Relaxed crystal structures

CaLaN4 (C2), relaxed in r2SCAN:
{"group": "C2", "cell": {"a": 6.523, "b": 4.053, "c": 6.503, "beta": 103.42}, "sites": [["Ca", "2a", 0, 0, 0], ["La", "2b", 0, 0.4228, 0.5], ["N", "4c", 0.2007, 0.5863, 0.1911], ["N", "4c", 0.1978, 0.8526, 0.7048]]}

La2TaN3 (C2/c), relaxed in r2SCAN:
{"group": "C2/c", "cell": {"a": 5.611, "b": 11.306, "c": 12.598, "beta": 94.22}, "sites": [["La", "8f", 0.2161, 0.1986, 0.3588], ["La", "8f", 0.2291, 0.1135, 0.923], ["Ta", "8f", 0.205, 0.4969, 0.828], ["N", "4e", 0, 0.0041, 0.25], ["N", "4e", 0, 0.3621, 0.25], ["N", "8f", 0.2029, 0.3317, 0.8836], ["N", "8f", 0.2354, 0.0983, 0.5447]]}

La2TaN3 (Immm), relaxed in r2SCAN:
{"group": "Immm", "cell": {"a": 4.096, "b": 3.637, "c": 13.158}, "sites": [["La", "4i", 0, 0, 0.3516], ["Ta", "2a", 0, 0, 0], ["N", "4i", 0, 0, 0.1574], ["N", "2b", 0, 0.5, 0.5]]}

La2HfN3 (Immm), relaxed in r2SCAN:
{"group": "Immm", "cell": {"a": 4.193, "b": 3.635, "c": 13.333}, "sites": [["La", "4i", 0, 0, 0.3469], ["Hf", "2a", 0, 0, 0], ["N", "4i", 0, 0, 0.1631], ["N", "2b", 0, 0.5, 0.5]]}

La2HfN3 (C2/c), relaxed in r2SCAN:
{"group": "C2/c", "cell": {"a": 5.855, "b": 11.401, "c": 12.576, "beta": 93.45}, "sites": [["La", "8f", 0.2241, 0.1982, 0.3602], ["La", "8f", 0.2231, 0.1195, 0.9225], ["Hf", "8f", 0.2112, 0.5021, 0.8326], ["N", "4e", 0, 0.0074, 0.25], ["N", "4e", 0, 0.3668, 0.25], ["N", "8f", 0.179, 0.329, 0.8876], ["N", "8f", 0.2019, 0.1077, 0.5406]]}

Sr3WN3 (P63/m), relaxed in r2SCAN:
{"group": "P6_3/m", "cell": {"a": 7.945, "c": 5.336}, "sites": [["Sr", "6h", 0.35, 0.0952, 0.25], ["W", "2c", "1/3", "2/3", 0.25], ["N", "6h", 0.1159, 0.6953, 0.25]]}
